Relaxed point defects in GaAgS2 (Pna21)

Each is one defect in a periodic cell, named by the atoms that it adds and removes. Nearby atoms may have rearranged, and its site needn't be the most stable one. Unless it was free, the lattice is the bulk crystal's, which may come from another functional.

Ga in place of one S atom (Ag16Ga17S31, charge +2, atomic moments summing to 0.7 μB), relaxed in r2SCAN:
64
Lattice="-6.6322 -8.0429 6.4785 6.6322 -8.0429 6.4785 -6.6322 8.0429 6.4785" pbc="T T T"
S 0.624 -2.841 2.56
S -2.606 -1.085 2.582
Ga -0.509 -1.104 3.491
S -3.721 -3.138 5.492
S -3.926 -6.921 5.716
S -0.486 -0.972 5.728
S 2.652 -6.961 5.813
S -0.655 -5.15 5.758
S -4.05 1.124 5.757
Ga -6.132 -6.866 6.219
Ga 0.447 -7.044 6.433
Ga 3.741 -5.058 6.421
Ga -2.841 -5.028 6.377
Ag -6.09 -2.961 6.437
Ga -6.233 1.025 6.438
Ga -2.929 2.971 6.463
Ag -6.107 5.026 6.508
Ag 0.59 -3.091 6.599
Ag -2.916 -0.982 6.574
S 0.323 -7.134 8.724
S 3.746 -4.95 8.736
S -3.086 -4.937 8.69
S -6.271 0.877 8.731
S -2.991 3.121 8.75
Ga -6.112 -6.994 8.832
S 0.663 -10.875 8.996
S -2.712 -9.188 8.999
S -5.961 -2.857 8.967
S 0.623 -2.961 9.099
S -2.654 -1.149 9.072
Ga -3.82 -11.08 9.711
Ga 2.848 -11.016 9.691
Ga -0.487 -9.024 9.674
Ag 2.663 -7.056 9.705
Ag -0.756 -5.069 9.745
Ga -3.79 -3.001 9.724
Ga -7.136 -0.995 9.686
Ga -0.458 -1.038 9.727
Ag -7.212 3.019 9.7
Ag -3.653 -7.03 9.85
Ag -7.254 -4.779 9.849
Ag -3.935 0.979 9.77
S -3.747 -11.206 11.99
S -0.458 -8.89 11.954
S -10.362 -3.178 11.999
S -3.754 -3.151 11.998
S -7.035 -0.889 11.964
S -0.353 -0.82 12.014
S -0.711 -13.09 12.154
S -4.032 -6.94 12.307
S -7.34 -5.227 12.282
S -0.722 -5.136 12.265
Ag -9.376 -1.04 12.946
Ag -2.764 -9.101 12.999
Ga -6.217 -7.09 13.011
Ga -2.901 -5.029 12.951
Ag -6.125 -3.05 12.955
Ag -2.684 -1.064 13.005
S -2.957 -4.875 15.234
S -6.261 -7.17 15.279
S -2.687 -9.234 15.507
Ag -3.848 -7.067 16.129
Ag -7.232 -4.948 16.082
Ga -3.802 -11.113 16.195

Ga in place of one S atom (Ag16Ga17S31, charge -2, atomic moments summing to 0.5 μB), relaxed in r2SCAN:
64
Lattice="-6.6322 -8.0429 6.4785 6.6322 -8.0429 6.4785 -6.6322 8.0429 6.4785" pbc="T T T"
S 0.683 -2.919 2.565
Ga -0.436 -1.053 3.218
S -3.694 -3.144 5.52
S -0.367 -0.85 5.502
S 2.617 -6.917 5.787
S -0.637 -5.116 5.826
S -3.944 1.117 5.844
S -3.992 -6.869 5.861
Ga 3.738 -5.05 6.428
Ag -6.132 -3.136 6.358
Ga -6.19 -7.024 6.47
Ga 0.433 -7.028 6.514
Ga -2.822 -5.01 6.541
Ag 0.589 -2.975 6.544
Ga -6.147 1.007 6.526
Ga -2.846 3.023 6.46
Ag -6.036 5.024 6.511
Ag -2.696 -1.055 6.587
S 3.49 -4.877 8.689
S -2.969 3.162 8.747
S -6.231 -7.223 8.752
S 0.491 -7.168 8.806
S -2.715 -4.893 8.781
Ga -6.185 -3.253 8.848
S -6.286 0.893 8.768
S 0.681 -10.895 9.028
S 4.012 -9.189 9.023
S -2.652 -9.128 9.068
S 0.65 -2.837 9.06
S -2.61 -1.116 9.083
Ga -3.951 -3.025 9.649
Ga 2.873 -11.052 9.717
Ga -3.755 -11.018 9.7
Ga -0.448 -9.01 9.719
Ag -3.882 -6.887 9.732
Ag -7.477 -5.234 9.743
Ga -7.056 -1.189 9.656
Ga -0.466 -0.956 9.694
Ag -3.924 0.961 9.718
Ag 2.888 -7.057 9.829
Ag -0.425 -5.034 9.814
Ag -7.188 2.987 9.795
S -3.686 -11.169 11.98
S -0.368 -8.911 11.998
S -3.617 -3.161 12.028
S -10.323 -3.145 11.966
S -0.34 -0.881 11.995
S -7.072 -0.805 12.041
S -0.759 -13.311 12.134
S -3.95 -6.9 12.272
S -0.631 -5.169 12.312
S -7.289 -5.125 12.274
Ga -6.143 -6.997 12.922
Ag -5.985 -2.914 12.932
Ga -2.828 -5.016 12.978
Ag -9.387 -1.005 13.014
Ag -2.729 -0.997 12.957
Ag -2.714 -9.053 13.065
S -6.222 -7.126 15.202
S -2.904 -4.888 15.27
S -2.773 -9.034 15.566
Ga -3.78 -10.943 16.143
Ag -7.216 -4.983 16.097
Ag -3.939 -6.934 16.324

Ga in place of one Ag atom (Ag15Ga17S32, charge +2), loosely relaxed in r2SCAN:
64
Lattice="-6.6322 -8.0429 6.4785 6.6322 -8.0429 6.4785 -6.6322 8.0429 6.4785" pbc="T T T"
S 0.651 -2.882 2.524
Ga -0.459 -1.018 3.224
S -0.405 -0.882 5.511
S -3.871 -3.172 5.581
S -3.933 -6.938 5.785
S 2.698 -6.875 5.832
S -0.674 -5.123 5.803
S -3.985 1.114 5.793
Ga 0.476 -7.016 6.45
Ga -6.089 -7.019 6.495
Ga -2.835 -5.093 6.513
Ga 3.722 -4.945 6.504
Ga -6.008 -3.011 6.454
Ag 0.572 -2.984 6.547
Ag -2.741 -1.02 6.49
Ga -6.13 0.998 6.531
Ga -2.868 3.012 6.464
Ag -6.119 5.052 6.464
S 0.373 -7.205 8.752
S -6.267 -7.146 8.758
S -2.923 -4.943 8.775
S 3.72 -4.863 8.775
S -5.951 -2.873 8.794
S -6.222 0.891 8.793
S -2.929 3.143 8.756
S 0.642 -10.986 9.005
S -2.646 -1.116 9.017
S -2.661 -9.162 9.06
S 3.957 -9.155 9.079
S 0.654 -2.888 9.065
Ga 2.822 -11.029 9.641
Ga -0.467 -9.119 9.635
Ga -3.695 -3.016 9.649
Ga -3.797 -11.059 9.677
Ag 2.718 -6.992 9.746
Ga -7.145 -0.971 9.66
Ga -0.449 -0.995 9.705
Ag -3.935 -7.048 9.789
Ag -7.185 -4.993 9.753
Ag -0.543 -5.048 9.761
Ag -3.857 1.016 9.795
Ag -7.213 3.043 9.756
S -3.717 -3.15 11.934
S -6.967 -0.878 11.937
S -3.722 -11.148 11.976
S -10.361 -3.14 12.014
S -0.428 -0.777 11.997
S -0.305 -9.101 12.05
S -3.994 -6.92 12.299
S -7.311 -5.157 12.257
S -0.678 -5.235 12.278
S -0.563 -12.998 12.351
Ga -6.196 -7.034 12.942
Ga -2.875 -5.036 12.933
Ag -6.073 -3.033 12.947
Ag -2.755 -9.033 12.984
Ag -9.301 -1.052 13.004
Ag -2.767 -1.046 13.026
S -6.263 -7.15 15.232
S -2.932 -4.873 15.237
S -2.679 -9.157 15.503
Ga -3.791 -11.036 16.212
Ag -3.913 -7.008 16.209
Ag -7.226 -5.043 16.257

Ga in place of one Ag atom (Ag15Ga17S32, charge +1, atomic moments summing to 0.7 μB), relaxed in r2SCAN:
64
Lattice="-6.6322 -8.0429 6.4785 6.6322 -8.0429 6.4785 -6.6322 8.0429 6.4785" pbc="T T T"
S 0.664 -2.892 2.562
Ga -0.46 -1.023 3.234
S -0.402 -0.88 5.521
S -3.807 -3.165 5.558
S -3.965 -6.936 5.802
S 2.656 -6.908 5.801
S -0.684 -5.129 5.798
S -3.976 1.139 5.799
Ga 0.454 -7.015 6.44
Ga -6.13 -3.01 6.425
Ga -6.14 -7.1 6.486
Ga -2.858 -5.069 6.498
Ga 3.747 -5.029 6.478
Ag 0.595 -2.999 6.517
Ag -2.762 -1.016 6.496
Ga -6.15 1.081 6.487
Ga -2.845 3.018 6.455
Ag -6.06 5.037 6.514
S 0.386 -7.168 8.732
S -2.925 3.153 8.744
S -6.255 -7.173 8.763
S -2.934 -4.915 8.773
S 3.733 -4.879 8.756
S -6.23 0.9 8.764
S -5.932 -2.859 8.946
S 0.642 -10.943 9.038
S -2.665 -9.159 9.043
S 0.671 -2.892 9.04
S -2.64 -1.125 9.026
S 3.964 -9.158 9.074
Ga -3.775 -11.054 9.695
Ga 2.832 -11.031 9.683
Ga -0.471 -9.052 9.651
Ag -7.166 -5 9.739
Ga -3.723 -3.002 9.698
Ga -7.109 -0.979 9.677
Ga -0.448 -1.014 9.7
Ag -3.918 -7.035 9.787
Ag 2.724 -6.988 9.755
Ag -0.557 -5.037 9.754
Ag -3.862 1.016 9.761
Ag -7.225 3.027 9.751
S -3.681 -11.185 11.988
S -0.36 -8.874 11.976
S -10.336 -3.144 11.991
S -3.721 -3.141 11.982
S -6.998 -0.871 11.959
S -0.408 -0.888 11.993
S -0.653 -13.243 12.28
S -3.98 -6.916 12.301
S -7.291 -5.158 12.26
S -0.679 -5.133 12.278
Ga -6.18 -7.036 12.947
Ga -2.874 -5.025 12.947
Ag -2.725 -9.051 12.986
Ag -6.083 -3.021 12.974
Ag -9.335 -1.039 12.997
Ag -2.758 -1.022 13.025
S -6.25 -7.165 15.234
S -2.95 -4.878 15.242
S -2.656 -9.163 15.506
Ga -3.773 -11.046 16.185
Ag -3.904 -7.023 16.233
Ag -7.215 -5.037 16.234

One Ag vacancy (Ag39Ga40S80, charge -1), relaxed in r2SCAN:
159
Lattice="0 16.0857 0 6.6322 8.0429 -12.957 -13.2645 8.0429 -6.4785" pbc="T T T"
S -6.269 16.968 -17.158
S -2.917 19.244 -17.17
S -6.261 25.012 -17.165
S -2.923 27.286 -17.16
S -5.946 21.276 -17.038
S -2.655 14.966 -16.863
S -2.658 22.999 -16.879
S -5.974 29.28 -16.868
Ga -3.833 21.121 -16.252
Ga -7.052 23.076 -16.252
Ga -3.776 13.084 -16.214
Ga -7.092 15.083 -16.213
Ga -0.456 15.066 -16.209
Ag -3.911 17.122 -16.18
Ag -0.581 19.087 -16.161
Ag -7.143 19.202 -16.219
Ga -0.478 23.108 -16.213
Ag -3.904 25.138 -16.18
Ag -7.214 27.133 -16.156
Ag -0.569 27.131 -16.16
S -3.706 12.932 -13.921
S 2.928 12.926 -13.911
S -7.029 15.213 -13.918
S -0.384 15.214 -13.916
S -3.713 20.973 -13.943
S 2.926 20.962 -13.921
S -7.015 23.249 -13.941
S -0.39 23.262 -13.918
S -7.293 18.979 -13.665
S -0.662 10.933 -13.632
S -3.982 17.206 -13.642
S 2.68 17.185 -13.622
S -0.657 18.972 -13.631
S -3.981 25.252 -13.643
S 2.671 25.257 -13.632
S -7.301 27.023 -13.626
Ga -2.859 11.041 -12.977
Ga 3.839 11.045 -12.976
Ag 4.019 15.045 -12.956
Ga -6.181 17.106 -12.982
Ga 0.482 17.097 -12.972
Ga -9.48 19.092 -12.982
Ga -2.865 19.093 -12.992
Ga 3.788 19.077 -12.976
Ga -6.181 25.133 -12.986
Ga 0.479 25.145 -12.978
Ga -9.497 27.136 -12.952
Ag -6.06 13.082 -12.914
Ag 0.581 13.075 -12.915
Ag -9.381 15.065 -12.897
Ag -2.742 15.068 -12.919
Ag -6.058 21.12 -12.924
Ag 0.571 21.124 -12.919
Ag -9.363 23.109 -12.93
Ag -2.753 23.099 -12.927
Ag 3.89 23.103 -12.923
S 0.387 8.912 -10.684
S -9.569 11.194 -10.669
S -2.93 11.196 -10.683
S 3.708 11.179 -10.674
S -6.249 16.952 -10.687
S 0.396 16.953 -10.678
S -9.558 19.239 -10.689
S -2.933 19.238 -10.694
S 3.696 19.233 -10.682
S -6.246 24.997 -10.689
S 3.973 6.91 -10.395
S -5.975 13.192 -10.388
S 0.668 13.19 -10.388
S -9.299 14.939 -10.379
S -2.652 14.961 -10.391
S 3.991 14.955 -10.408
S -5.975 21.233 -10.394
S 0.658 21.233 -10.39
S -9.291 23.007 -10.4
S -2.657 23.002 -10.397
Ag -3.894 9.06 -9.677
Ag 2.743 9.054 -9.676
Ag -7.217 11.043 -9.677
Ag -0.574 11.046 -9.68
Ga -10.435 13.064 -9.662
Ga -3.78 13.084 -9.731
Ga 2.881 13.079 -9.75
Ga -7.111 15.069 -9.73
Ga -0.452 15.067 -9.728
Ag -10.515 17.101 -9.664
Ag -3.895 17.106 -9.68
Ag 2.761 17.082 -9.675
Ag -7.208 19.085 -9.677
Ag -0.581 19.083 -9.685
Ga -10.406 21.125 -9.734
Ga -3.779 21.123 -9.734
Ga 2.857 21.119 -9.729
Ga -7.097 23.115 -9.734
Ga -0.461 23.115 -9.729
Ag -10.534 25.15 -9.66
S 2.926 4.89 -7.441
S -0.396 7.177 -7.441
S -10.525 12.909 -7.405
S -3.711 12.933 -7.44
S 2.927 12.932 -7.45
S -7.046 15.216 -7.438
S -0.39 15.216 -7.437
S -10.336 20.976 -7.445
S -3.702 20.979 -7.443
S -7.021 23.258 -7.443
S -3.988 9.166 -7.151
S -7.324 10.945 -7.155
S -0.664 10.933 -7.151
S -3.984 17.213 -7.152
S -7.297 18.984 -7.151
S -0.664 18.978 -7.16
S -10.612 9.157 -7.139
S 2.652 9.167 -7.149
S -10.597 17.197 -7.142
S 2.652 17.213 -7.148
Ga -12.827 9.098 -6.507
Ga -6.194 9.074 -6.498
Ga 0.461 9.054 -6.473
Ga -2.861 11.043 -6.494
Ga -9.547 11.09 -6.515
Ag -9.424 14.964 -6.463
Ga -12.816 17.05 -6.51
Ga -6.187 17.097 -6.495
Ga 0.458 17.104 -6.481
Ga -9.502 19.079 -6.499
Ga -2.856 19.091 -6.486
Ag 0.573 5.042 -6.439
Ag -2.742 7.024 -6.412
Ag -6.075 13.078 -6.444
Ag 0.579 13.079 -6.438
Ag -2.746 15.069 -6.436
Ag -12.696 21.121 -6.441
Ag -6.058 21.124 -6.435
Ag -9.379 23.111 -6.434
S -6.242 8.91 -4.205
S 0.39 8.91 -4.188
S -2.928 11.195 -4.203
S -6.24 16.949 -4.204
S 0.371 16.976 -4.192
S -2.906 19.238 -4.199
S -5.958 5.148 -3.909
S 0.661 5.156 -3.937
S -2.638 6.918 -3.891
S -5.972 13.191 -3.916
S 0.662 13.196 -3.913
S -2.653 14.957 -3.912
Ga -3.779 13.081 -3.252
Ga -3.756 5.038 -3.237
Ga -0.438 7.02 -3.182
Ag -3.888 9.056 -3.195
Ag -0.569 11.046 -3.197
Ga -0.456 15.079 -3.244
Ag -3.884 17.11 -3.202
Ag -0.56 3.032 -3.111
S -0.385 15.218 -0.961
S -0.259 7.068 -0.924
S -0.652 10.923 -0.674
S -0.609 2.965 -0.609
